Relaxed structures: Pmc21 ScAlN2(110) [wurtzite (10-10)] on Pna21 BeSiN2(010)

2 cells of ScAlN2(110) on 3 of BeSiN2(010), with [001] along [100]; the film is strained by +3.3% and +0.7% in the plane and −2.6% along its normal. The learned potential PET-MAD placed the film on the substrate, for up to three pairs of terminations. DFT then relaxed up to 6 Å on each side of the interface, with the rest of the substrate held and the rest of the film rigid, and the same atoms of each slab alone.

The interface (28 Al, 36 Be, 128 N, 28 Sc and 36 Si atoms), relaxed in r2SCAN+rVV10:
256
Lattice="0 4.9695 0 -14.0166 0 0 0 0 50.4" pbc="T T F"
N -13.398 0.455 7.646
N -8.725 0.455 7.646
N -4.053 0.455 7.646
N -11.029 2.101 7.582
N -6.357 2.101 7.582
N -1.684 2.101 7.582
Si -11.762 0.672 7.835
Si -7.089 0.672 7.835
Si -2.417 0.672 7.835
Be -9.466 1.942 7.79
Be -4.794 1.942 7.79
Be -0.122 1.942 7.79
Be -11.666 2.931 8.936
Be -6.993 2.931 8.936
Be -2.321 2.931 8.936
N -13.445 2.904 9.027
N -8.773 2.904 9.027
N -4.101 2.904 9.027
Si -14.007 4.538 8.989
Si -9.334 4.538 8.989
Si -4.662 4.538 8.989
N -11.081 4.565 8.978
N -6.409 4.565 8.978
N -1.736 4.565 8.978
N -13.457 0.411 10.437
N -8.784 0.411 10.437
N -4.112 0.411 10.437
Be -11.682 0.413 10.495
Be -7.01 0.413 10.495
Be -2.338 0.413 10.495
Si -14.013 2.058 10.461
N -11.086 2.089 10.474
Si -9.341 2.058 10.461
N -6.414 2.089 10.474
Si -4.669 2.058 10.461
N -1.741 2.089 10.474
N -13.423 2.878 11.868
Si -11.678 2.907 11.882
N -8.751 2.878 11.868
Si -7.006 2.907 11.882
N -4.079 2.878 11.868
Si -2.333 2.907 11.882
N -11.116 4.547 11.9
N -6.444 4.547 11.9
N -1.772 4.547 11.9
Be -14.015 4.559 11.883
Be -9.343 4.559 11.883
Be -4.671 4.559 11.883
N -13.426 0.394 13.334
Si -11.678 0.422 13.316
N -8.754 0.394 13.334
Si -7.006 0.422 13.316
N -4.082 0.394 13.334
Si -2.333 0.422 13.316
Be -14.015 2.075 13.315
N -11.116 2.062 13.299
Be -9.343 2.075 13.315
N -6.444 2.062 13.299
Be -4.671 2.075 13.315
N -1.772 2.062 13.299
N -11.09 4.576 14.735
N -6.418 4.576 14.735
N -1.746 4.576 14.735
N -13.452 2.907 14.769
Be -11.679 2.895 14.753
N -8.78 2.907 14.769
Be -7.007 2.895 14.753
N -4.108 2.907 14.769
Be -2.335 2.895 14.753
Si -14.014 4.548 14.752
Si -9.342 4.548 14.752
Si -4.669 4.548 14.752
N -13.452 0.422 16.168
Be -11.679 0.41 16.185
N -8.78 0.422 16.168
Be -7.007 0.41 16.185
N -4.108 0.422 16.168
Be -2.335 0.41 16.185
Si -14.014 2.063 16.186
N -11.09 2.091 16.203
Si -9.342 2.063 16.186
N -6.418 2.091 16.203
Si -4.669 2.063 16.186
N -1.746 2.091 16.203
N -13.426 2.878 17.604
Si -11.678 2.907 17.621
N -8.754 2.878 17.604
Si -7.006 2.907 17.621
N -4.082 2.878 17.604
Si -2.333 2.907 17.621
N -11.116 4.547 17.639
N -6.444 4.547 17.639
N -1.772 4.547 17.639
Be -14.015 4.559 17.622
Be -9.343 4.559 17.622
Be -4.671 4.559 17.622
N -13.433 0.398 19.049
Si -11.682 0.429 19.037
N -8.741 0.414 19.036
N -11.119 2.064 19.028
Be -9.339 2.081 19.012
Be -0.01 2.074 19.048
Si -6.993 0.426 19.061
N -4.081 0.38 19.1
Si -2.332 0.419 19.069
N -6.431 2.067 19.052
Be -4.671 2.066 19.078
N -1.783 2.065 19.054
N -8.772 2.923 20.402
Si -0.006 4.54 20.447
N -11.084 4.58 20.433
Si -9.337 4.559 20.428
N -13.467 2.902 20.491
Be -11.698 2.911 20.469
Be -7.006 2.902 20.51
Si -4.662 4.52 20.508
N -6.412 4.581 20.498
N -1.752 4.578 20.494
N -4.122 2.866 20.567
Be -2.332 2.886 20.554
N -8.779 0.488 21.841
Si -9.392 2.104 21.799
N -13.425 0.418 21.853
Be -11.682 0.449 21.872
Si -13.977 2.055 21.941
N -11.116 2.094 21.885
Be -7.031 0.427 21.988
N -4.127 0.365 22.003
Be -2.266 0.413 22.036
Si -4.664 2.03 22.031
N -1.71 2.089 22.031
N -6.43 2.089 22.08
Be -14.001 4.387 23.041
Be -9.511 4.546 23.037
N -8.918 3.065 23.079
Be -4.92 4.263 23.078
N -11.124 4.633 23.234
N -13.305 2.902 23.295
Si -11.568 2.972 23.337
Si -7.26 2.939 23.406
N -4.002 2.881 23.401
N -1.58 4.567 23.4
Si -2.21 2.944 23.5
N -6.527 4.529 23.473
N -7.519 2.202 24.961
N -1.51 2.243 24.966
N -11.159 2.456 24.983
Sc -11.245 0.32 25.121
Al -7.393 0.362 25.075
Al -1.169 0.393 25.102
Sc -4.209 0.658 25.333
Sc -13.372 2.772 25.63
N -9.173 4.787 25.583
Al -9.302 2.871 25.66
N -13.358 0.055 25.766
N -2.526 4.745 26.144
N -6.001 0.011 26.234
Sc -6.045 2.899 26.271
N -4.189 2.244 26.395
Al -2.533 2.931 26.4
N -9.392 2.515 27.646
Sc -9.396 0.325 27.701
N -13.16 2.378 27.706
Al -13.107 0.473 27.755
Al -6.058 0.471 28.042
Sc -2.469 0.404 28.073
N -6.281 2.312 28.161
N -2.23 2.516 28.182
N -11.361 0.064 28.625
Sc -11.338 2.808 28.648
Sc -4.34 2.812 28.736
N -7.724 4.82 28.738
N -0.532 4.852 28.741
Al -7.826 2.94 28.83
Al -0.58 2.97 28.841
N -4.396 0.013 28.869
Sc -7.71 0.368 30.707
Sc -0.702 0.368 30.707
Al -11.334 0.465 30.695
Al -4.325 0.465 30.695
N -7.66 2.533 30.692
N -0.651 2.533 30.692
N -11.431 2.359 30.756
N -4.423 2.359 30.756
N -12.897 4.829 31.549
N -5.889 4.829 31.549
N -9.656 0.065 31.614
N -2.648 0.065 31.614
Al -13.001 2.944 31.612
Sc -9.608 2.856 31.598
Al -5.992 2.944 31.612
Sc -2.6 2.856 31.598
Sc -13.038 0.368 33.528
Sc -6.03 0.368 33.528
Al -9.654 0.465 33.516
Al -2.645 0.465 33.516
N -12.988 2.533 33.512
N -5.98 2.533 33.512
N -9.751 2.359 33.577
N -2.743 2.359 33.577
N -7.976 0.065 34.435
N -0.968 0.065 34.435
Al -11.32 2.944 34.432
Sc -7.928 2.856 34.419
Al -4.312 2.944 34.432
Sc -0.92 2.856 34.419
N -11.217 4.829 34.37
N -4.209 4.829 34.37
Sc -11.358 0.368 36.349
Sc -4.35 0.368 36.349
Al -7.973 0.465 36.337
Al -0.965 0.465 36.337
N -11.308 2.533 36.333
N -4.3 2.533 36.333
N -8.071 2.359 36.398
N -1.063 2.359 36.398
Sc -13.257 2.856 37.239
Sc -6.248 2.856 37.239
N -9.537 4.829 37.191
N -2.529 4.829 37.191
N -13.304 0.065 37.256
N -6.296 0.065 37.256
Al -9.64 2.944 37.253
Al -2.632 2.944 37.253
Al -13.266 0.45 39.148
Al -6.258 0.45 39.148
N -9.587 2.532 39.148
N -2.579 2.532 39.148
Sc -9.635 0.354 39.186
Sc -2.626 0.354 39.186
N -13.356 2.349 39.227
N -6.348 2.349 39.227
N -11.598 0.032 40.022
N -4.589 0.032 40.022
Sc -11.508 2.845 40.002
Sc -4.5 2.845 40.002
Al -7.931 2.955 40.032
Al -0.923 2.955 40.032
N -7.803 4.83 40.018
N -0.795 4.83 40.018
N -7.908 2.535 41.95
N -0.9 2.535 41.95
Al -11.546 0.403 41.979
Sc -7.901 0.354 42.035
Al -4.538 0.403 41.979
Sc -0.893 0.354 42.035
N -11.601 2.311 42.026
N -4.593 2.311 42.026
Al -13.21 3.05 42.487
Al -6.201 3.05 42.487
N -9.855 4.886 42.673
N -2.847 4.886 42.673
N -13.097 4.793 42.828
N -6.088 4.793 42.828
Sc -9.8 2.912 42.86
Sc -2.792 2.912 42.86

The strained slab of Pmc21 ScAlN2(110) [wurtzite (10-10)] alone (28 Al, 56 N and 28 Sc atoms), relaxed in r2SCAN+rVV10:
112
Lattice="0 4.9695 0 -14.0166 0 0 0 0 32" pbc="T T F"
Sc -11.168 0.453 7.123
Sc -4.16 0.453 7.122
N -7.869 2.327 7.158
N -0.861 2.327 7.158
N -11.105 2.416 7.328
N -4.097 2.416 7.328
Al -7.755 0.582 7.49
Al -0.747 0.583 7.49
Sc -13.062 2.858 7.942
Sc -6.053 2.858 7.942
N -9.367 4.815 7.947
N -2.359 4.815 7.947
N -13.057 0.059 8.025
N -6.048 0.059 8.025
Al -9.416 2.913 8.005
Al -2.407 2.913 8.005
Al -13.036 0.491 9.941
Al -6.027 0.491 9.941
Sc -9.463 0.378 9.966
Sc -2.454 0.378 9.966
N -13.164 2.367 9.96
N -6.156 2.367 9.96
N -9.368 2.533 9.959
N -2.36 2.533 9.959
N -7.611 4.855 10.749
N -0.602 4.855 10.749
N -11.38 0.064 10.826
N -4.371 0.064 10.826
Sc -11.335 2.855 10.779
Sc -4.327 2.855 10.779
Al -7.701 2.957 10.826
Al -0.693 2.957 10.826
Sc -7.704 0.385 12.733
Sc -0.696 0.385 12.733
Al -11.328 0.483 12.721
Al -4.319 0.483 12.721
N -7.654 2.55 12.717
N -0.645 2.55 12.717
N -11.425 2.377 12.782
N -4.417 2.377 12.782
N -9.65 0.082 13.64
N -2.642 0.082 13.64
Sc -9.602 2.873 13.624
Sc -2.594 2.873 13.624
Al -12.994 2.961 13.638
Al -5.986 2.961 13.638
N -12.891 4.846 13.575
N -5.883 4.846 13.575
Al -9.647 0.483 15.542
Al -2.639 0.483 15.542
N -12.982 2.55 15.538
N -5.973 2.55 15.538
Sc -13.032 0.385 15.554
Sc -6.024 0.385 15.554
N -9.745 2.377 15.603
N -2.737 2.377 15.603
Sc -7.922 2.873 16.445
Sc -0.914 2.873 16.445
N -11.211 4.846 16.396
N -4.203 4.846 16.396
N -7.97 0.082 16.461
N -0.962 0.082 16.461
Al -11.314 2.961 16.458
Al -4.306 2.961 16.458
Sc -11.352 0.385 18.374
Sc -4.344 0.385 18.374
Al -7.967 0.483 18.363
Al -0.959 0.483 18.363
N -8.065 2.377 18.424
N -1.057 2.377 18.424
N -11.302 2.55 18.359
N -4.293 2.55 18.359
N -9.531 4.846 19.217
N -2.523 4.846 19.217
N -13.298 0.082 19.282
N -6.29 0.082 19.282
Sc -13.251 2.873 19.265
Sc -6.242 2.873 19.265
Al -9.634 2.961 19.279
Al -2.626 2.961 19.279
Sc -9.629 0.371 21.212
Sc -2.62 0.371 21.212
Al -13.26 0.468 21.174
Al -6.252 0.468 21.174
N -9.581 2.549 21.174
N -2.573 2.549 21.174
N -13.35 2.367 21.253
N -6.342 2.367 21.253
N -11.591 0.049 22.048
N -4.583 0.049 22.048
Sc -11.502 2.863 22.028
Sc -4.494 2.863 22.028
N -7.797 4.847 22.044
N -0.789 4.847 22.044
Al -7.925 2.972 22.058
Al -0.917 2.972 22.058
Al -11.54 0.42 24.005
Al -4.532 0.42 24.005
N -7.902 2.553 23.976
N -0.894 2.553 23.976
Sc -7.895 0.372 24.061
Sc -0.887 0.372 24.061
N -11.595 2.329 24.052
N -4.587 2.329 24.052
Al -13.204 3.068 24.513
Al -6.195 3.068 24.513
N -9.849 4.903 24.699
N -2.841 4.903 24.699
Sc -9.794 2.93 24.886
Sc -2.786 2.93 24.886
N -13.09 4.81 24.854
N -6.082 4.81 24.854

The interface (28 Al, 36 Be, 128 N, 28 Sc and 36 Si atoms), relaxed in r2SCAN+rVV10:
256
Lattice="0 4.9695 0 -14.0166 0 0 0 0 50.4" pbc="T T F"
N -13.432 2.895 7.607
N -8.76 2.895 7.607
N -4.087 2.895 7.607
N -11.046 4.52 7.673
N -6.373 4.52 7.673
N -1.701 4.52 7.673
Si -11.831 3.055 7.835
Si -7.159 3.055 7.835
Si -2.487 3.055 7.835
Be -9.44 4.339 7.829
Be -4.768 4.339 7.829
Be -0.096 4.339 7.829
Be -14.013 2.042 8.947
Be -9.341 2.042 8.947
Be -4.668 2.042 8.947
N -13.422 0.374 9.047
Si -11.676 0.424 9.018
N -8.75 0.374 9.047
Si -7.004 0.424 9.018
N -4.078 0.374 9.047
Si -2.332 0.424 9.018
N -11.097 2.042 8.995
N -6.425 2.042 8.995
N -1.753 2.042 8.995
N -13.448 2.905 10.499
Be -11.687 2.905 10.52
N -8.776 2.905 10.499
Be -7.014 2.905 10.52
N -4.103 2.905 10.499
Be -2.342 2.905 10.52
Si -14.013 4.543 10.489
Si -9.341 4.543 10.489
Si -4.669 4.543 10.489
N -11.092 4.585 10.464
N -6.42 4.585 10.464
N -1.748 4.585 10.464
N -13.452 0.425 11.892
Be -11.679 0.41 11.905
N -8.78 0.425 11.892
Be -7.007 0.41 11.905
N -4.108 0.425 11.892
Be -2.335 0.41 11.905
Si -14.014 2.063 11.906
N -11.09 2.091 11.923
Si -9.342 2.063 11.906
N -6.418 2.091 11.923
Si -4.669 2.063 11.906
N -1.746 2.091 11.923
N -13.426 2.878 13.324
Si -11.678 2.907 13.341
N -8.754 2.878 13.324
Si -7.006 2.907 13.341
N -4.082 2.878 13.324
Si -2.333 2.907 13.341
Be -14.015 4.559 13.342
Be -9.343 4.559 13.342
Be -4.671 4.559 13.342
N -11.116 4.547 13.359
N -6.444 4.547 13.359
N -1.772 4.547 13.359
N -13.426 0.394 14.792
Si -11.678 0.422 14.775
N -8.754 0.394 14.792
Si -7.006 0.422 14.775
N -4.082 0.394 14.792
Si -2.333 0.422 14.775
Be -14.015 2.075 14.774
N -11.116 2.062 14.757
Be -9.343 2.075 14.774
N -6.444 2.062 14.757
Be -4.671 2.075 14.774
N -1.772 2.062 14.757
N -13.452 2.907 16.228
Be -11.679 2.895 16.212
N -8.78 2.907 16.228
Be -7.007 2.895 16.212
N -4.108 2.907 16.228
Be -2.335 2.895 16.212
Si -14.014 4.548 16.21
Si -9.342 4.548 16.21
Si -4.669 4.548 16.21
N -11.09 4.576 16.193
N -6.418 4.576 16.193
N -1.746 4.576 16.193
N -13.452 0.422 17.627
Be -11.679 0.41 17.643
N -8.78 0.422 17.627
Be -7.007 0.41 17.643
N -4.108 0.422 17.627
Be -2.335 0.41 17.643
Si -14.014 2.063 17.644
Si -9.342 2.063 17.644
Si -4.669 2.063 17.644
N -11.09 2.091 17.662
N -6.418 2.091 17.662
N -1.746 2.091 17.662
N -13.42 2.875 19.075
Si -11.672 2.907 19.099
N -8.765 2.878 19.075
Si -7.015 2.905 19.075
N -4.082 2.881 19.052
Si -2.332 2.903 19.068
N -6.452 4.544 19.068
N -1.758 4.537 19.075
Be -14.008 4.553 19.086
N -11.112 4.554 19.121
Be -9.348 4.558 19.095
Be -4.669 4.553 19.055
N -1.757 2.043 20.449
Si -11.66 0.442 20.532
Si -7.018 0.427 20.462
N -4.079 0.384 20.477
Si -2.328 0.412 20.479
N -11.118 2.091 20.535
N -6.454 2.06 20.476
Be -4.682 2.054 20.49
Be -0.001 2.075 20.537
N -13.411 0.391 20.563
N -8.767 0.394 20.552
Be -9.343 2.089 20.57
N -4.113 2.889 21.901
Be -2.392 2.85 21.904
Si -4.679 4.501 21.865
N -1.758 4.517 21.889
N -6.412 4.579 21.872
N -8.755 2.918 22.048
Be -6.971 2.911 22.02
Si -0.022 4.546 21.972
Si -9.297 4.557 22.012
N -11.08 4.658 22.032
N -13.47 2.919 22.079
Be -11.662 2.96 22.111
Be -6.962 0.677 23.026
Be -2.453 0.459 23.133
Be -11.846 0.842 23.098
N -1.969 1.955 23.204
N -4.104 0.347 23.253
N -8.592 0.438 23.377
N -13.531 0.481 23.405
Si -4.587 2.039 23.36
N -6.29 2.081 23.355
Si -0.312 2.09 23.394
Si -9.264 2.091 23.535
N -11.009 2.15 23.512
N -4.138 2.524 24.991
N -8.502 2.748 24.968
N -0.39 2.78 24.96
Al -8.105 4.572 25.127
Al -0.333 4.61 25.105
Sc -4.218 4.621 25.194
Sc -11.115 4.247 25.264
N -2.125 0.16 25.511
Al -2.234 2.1 25.483
Sc -6.339 2.191 25.607
N -6.309 4.889 25.764
N -9.481 0.243 26.104
N -12.912 0.001 26.173
Sc -12.925 2.075 26.236
Al -9.488 2.033 26.421
N -11.101 2.804 26.492
N -2.329 2.448 27.592
N -6.097 2.572 27.696
Sc -2.322 4.625 27.673
Al -6.056 4.468 27.762
Al -12.996 4.489 27.997
Sc -9.453 4.532 28.037
N -13.237 2.648 28.113
N -9.174 2.428 28.194
Sc -4.263 2.152 28.612
N -4.295 4.886 28.577
N -7.505 0.092 28.715
N -0.65 0.136 28.698
Sc -11.296 2.142 28.732
Al -7.527 1.974 28.832
Al -0.765 2.021 28.788
N -11.355 4.95 28.851
N -7.601 2.422 30.668
N -0.593 2.422 30.668
N -11.373 2.595 30.733
N -4.364 2.595 30.733
Al -11.275 4.489 30.672
Al -4.267 4.489 30.672
Sc -7.651 4.587 30.683
Sc -0.643 4.587 30.683
N -12.839 0.126 31.526
N -5.83 0.126 31.526
Al -12.942 2.011 31.588
Al -5.934 2.011 31.588
Sc -9.55 2.099 31.574
Sc -2.542 2.099 31.574
N -9.597 4.89 31.59
N -2.589 4.89 31.59
N -12.929 2.422 33.489
N -5.921 2.422 33.489
Al -9.595 4.489 33.492
Al -2.587 4.489 33.492
Sc -12.98 4.587 33.504
Sc -5.971 4.587 33.504
N -9.693 2.595 33.553
N -2.684 2.595 33.553
N -11.159 0.126 34.346
N -4.15 0.126 34.346
Al -11.262 2.011 34.409
Al -4.254 2.011 34.409
Sc -7.87 2.099 34.395
Sc -0.861 2.099 34.395
N -7.917 4.89 34.411
N -0.909 4.89 34.411
N -11.249 2.422 36.309
N -4.241 2.422 36.309
Al -7.915 4.489 36.313
Al -0.906 4.489 36.313
Sc -11.3 4.587 36.325
Sc -4.291 4.587 36.325
N -8.012 2.595 36.374
N -1.004 2.595 36.374
N -9.479 0.126 37.167
N -2.47 0.126 37.167
Al -9.582 2.011 37.229
Al -2.573 2.011 37.229
Sc -13.198 2.099 37.215
Sc -6.19 2.099 37.215
N -13.245 4.89 37.232
N -6.237 4.89 37.232
N -9.529 2.423 39.125
N -2.521 2.423 39.125
Al -13.207 4.504 39.124
Al -6.199 4.504 39.124
N -13.297 2.605 39.203
N -6.289 2.605 39.203
Sc -9.576 4.601 39.162
Sc -2.568 4.601 39.162
N -7.744 0.125 39.994
N -0.736 0.125 39.994
Al -7.872 2 40.008
Al -0.864 2 40.008
Sc -11.45 2.11 39.979
Sc -4.442 2.11 39.979
N -11.539 4.923 39.998
N -4.531 4.923 39.998
N -7.849 2.419 41.926
N -0.841 2.419 41.926
N -11.543 2.644 42.002
N -4.535 2.644 42.002
Al -11.488 4.552 41.955
Sc -7.843 4.6 42.011
Al -4.48 4.552 41.955
Sc -0.834 4.6 42.011
Al -13.151 1.905 42.463
Al -6.143 1.905 42.463
N -9.797 0.069 42.649
N -2.789 0.069 42.649
N -13.038 0.162 42.804
N -6.03 0.162 42.804
Sc -9.741 2.042 42.837
Sc -2.733 2.042 42.837
